Relaxed surfaces of NaTl2CoCl6 (Fm-3m)

Miller indices refer to the conventional cell with roughly a = 9.9 Å. A slab's termination, or an adsorbate's site, needn't be the most stable one. Unless it was free, the lattice is the bulk crystal's, which may come from another functional.

A (111) slab (36 Cl, 6 Co, 6 Na and 12 Tl atoms), relaxed in r2SCAN+rVV10 with the first 26 atoms held:
60
Lattice="6.9348 0 0 0 12.0115 0 0 0 31.8068" pbc="T T F"
Tl 0 0 11.657
Tl 3.467 6.006 11.657
Na 0 4.004 13.072
Na 3.467 10.01 13.072
Tl 3.467 2.002 14.488
Tl 0 8.008 14.488
Cl 0 1.835 14.606
Cl 1.878 5.088 14.606
Cl 5.057 5.088 14.606
Cl 3.467 7.841 14.606
Cl 1.589 11.094 14.606
Cl 5.345 11.094 14.606
Co 0 0 15.903
Co 3.467 6.006 15.903
Cl 1.589 0.918 17.201
Cl 5.345 0.918 17.201
Cl 3.467 4.17 17.201
Cl 1.878 6.923 17.201
Cl 5.057 6.923 17.201
Cl 0 10.176 17.201
Tl 0 4.004 17.319
Tl 3.467 10.01 17.319
Na 3.467 2.002 18.735
Na 0 8.008 18.735
Tl 0 0 20.15
Tl 3.467 6.006 20.15
Na 0 11.986 7.643
Cl 1.876 1.271 8.787
Cl 5.059 1.271 8.787
Cl 0 9.735 8.833
Cl 1.603 6.991 9
Cl 5.332 6.991 9
Cl 3.467 3.993 9.131
Tl 3.467 9.621 9.137
Tl 0 4.13 9.183
Co 3.467 2.039 10.184
Co 0 7.949 10.213
Cl 3.467 0.041 11.309
Cl 1.591 8.941 11.517
Cl 5.344 8.941 11.517
Cl 1.874 2.794 11.598
Cl 5.06 2.794 11.598
Cl 0 6.19 11.616
Cl 0 5.821 20.19
Cl 1.874 9.217 20.209
Cl 5.06 9.217 20.209
Cl 1.591 3.071 20.29
Cl 5.344 3.071 20.29
Cl 3.467 11.971 20.497
Co 0 4.063 21.594
Co 3.467 9.972 21.623
Tl 0 7.882 22.624
Tl 3.467 2.39 22.67
Cl 3.467 8.018 22.676
Cl 1.603 5.02 22.807
Cl 5.332 5.02 22.807
Cl 0 2.277 22.974
Cl 1.876 10.74 23.02
Cl 5.059 10.74 23.02
Na 0 0.025 24.164

A (110) slab (18 Cl, 3 Co, 3 Na and 6 Tl atoms), relaxed in r2SCAN+rVV10 with the first 10 atoms held:
30
Lattice="6.9348 0 0 0 9.8073 0 0 0 24.9337" pbc="T T F"
Cl 1.589 4.904 10.877
Cl 5.345 4.904 10.877
Na 0 0 12.467
Tl 3.467 2.452 12.467
Cl 0 2.656 12.467
Co 0 4.904 12.467
Cl 0 7.151 12.467
Tl 3.467 7.355 12.467
Cl 1.589 4.904 14.056
Cl 5.345 4.904 14.056
Cl 1.85 0 7.443
Cl 5.084 0 7.443
Co 3.467 0 8.961
Cl 3.467 2.266 9.006
Na 3.467 4.904 8.995
Cl 3.467 7.541 9.006
Tl 0 2.048 9.067
Tl 0 7.759 9.067
Cl 1.871 0 10.615
Cl 5.064 0 10.615
Cl 1.871 0 14.318
Cl 5.064 0 14.318
Tl 0 2.048 15.867
Cl 3.467 2.266 15.928
Na 3.467 4.904 15.939
Cl 3.467 7.541 15.928
Tl 0 7.759 15.867
Co 3.467 0 15.972
Cl 1.85 0 17.491
Cl 5.084 0 17.491

A (100) slab (18 Cl, 3 Co, 3 Na and 6 Tl atoms), relaxed in r2SCAN+rVV10 with the first 10 atoms held:
30
Lattice="6.9348 0 0 0 6.9348 0 0 0 27.2832" pbc="T T F"
Cl 3.467 3.467 12.314
Tl 3.467 0 12.518
Tl 0 3.467 12.518
Cl 0 0 12.722
Co 0 0 14.97
Cl 1.589 1.589 14.97
Cl 5.345 1.589 14.97
Na 3.467 3.467 14.97
Cl 1.589 5.345 14.97
Cl 5.345 5.345 14.97
Cl 0 0 7.335
Cl 3.467 3.467 7.798
Tl 3.467 0 7.859
Tl 0 3.467 7.859
Na 0 0 9.918
Co 3.467 3.467 10.049
Cl 1.88 1.88 10.071
Cl 5.055 1.88 10.071
Cl 1.88 5.055 10.071
Cl 5.055 5.055 10.071
Cl 0 0 17.238
Tl 3.467 0 17.506
Tl 0 3.467 17.506
Cl 3.467 3.467 17.575
Co 3.467 3.467 19.702
Cl 1.909 1.909 19.883
Cl 5.025 1.909 19.883
Cl 1.909 5.025 19.883
Cl 5.025 5.025 19.883
Na 0 0 19.985

A (111) slab (48 Cl, 8 Co, 8 Na and 16 Tl atoms), relaxed in r2SCAN+rVV10 with the first 22 atoms held:
80
Lattice="6.9348 0 0 0 12.0115 0 0 0 37.469" pbc="T T F"
Co 0 0 15.903
Co 3.467 6.006 15.903
Cl 1.589 0.918 17.201
Cl 5.345 0.918 17.201
Cl 3.467 4.17 17.201
Cl 1.878 6.923 17.201
Cl 5.057 6.923 17.201
Cl 0 10.176 17.201
Tl 0 4.004 17.319
Tl 3.467 10.01 17.319
Na 3.467 2.002 18.735
Na 0 8.008 18.735
Tl 0 0 20.15
Tl 3.467 6.006 20.15
Cl 1.589 3.086 20.268
Cl 5.345 3.086 20.268
Cl 0 5.839 20.268
Cl 1.878 9.092 20.268
Cl 5.057 9.092 20.268
Cl 3.467 11.845 20.268
Co 0 4.004 21.566
Co 3.467 10.01 21.566
Na 0 11.976 7.609
Cl 1.875 1.252 8.769
Cl 5.06 1.252 8.769
Cl 0 9.744 8.832
Cl 1.6 6.997 8.981
Cl 5.335 6.997 8.981
Cl 3.467 3.97 9.072
Tl 3.467 9.653 9.145
Tl 0 4.128 9.168
Co 3.467 2.031 10.159
Co 0 7.952 10.205
Cl 3.467 0.047 11.298
Tl 3.467 5.977 11.509
Cl 1.593 8.94 11.508
Cl 5.342 8.94 11.508
Cl 1.874 2.8 11.568
Cl 5.06 2.8 11.568
Cl 0 6.186 11.602
Tl 0 12.002 11.655
Na 0 3.989 13.077
Na 3.467 10.035 13.071
Tl 3.467 2.03 14.513
Tl 0 7.98 14.529
Cl 0 1.839 14.615
Cl 1.875 5.081 14.615
Cl 5.06 5.081 14.615
Cl 3.467 7.846 14.611
Cl 1.586 11.103 14.595
Cl 5.348 11.103 14.595
Tl 3.467 2.029 22.94
Cl 0 2.164 22.858
Cl 1.593 4.929 22.854
Cl 5.342 4.929 22.854
Cl 3.467 8.171 22.854
Cl 1.881 10.918 22.874
Cl 5.054 10.918 22.874
Tl 0 7.98 22.956
Na 3.467 6.021 24.392
Na 0 11.986 24.398
Tl 3.467 10.019 25.814
Cl 3.467 3.824 25.867
Cl 1.593 7.209 25.901
Cl 5.342 7.209 25.901
Cl 1.875 1.07 25.961
Cl 5.06 1.07 25.961
Tl 0 4.033 25.96
Cl 0 9.962 26.171
Co 3.467 2.058 27.264
Co 0 7.979 27.31
Tl 0 0.356 28.324
Tl 3.467 5.881 28.301
Cl 0 6.04 28.397
Cl 1.868 3.012 28.488
Cl 5.067 3.012 28.488
Cl 3.467 0.266 28.638
Cl 1.592 8.758 28.7
Cl 5.342 8.758 28.7
Na 3.467 10.045 29.86
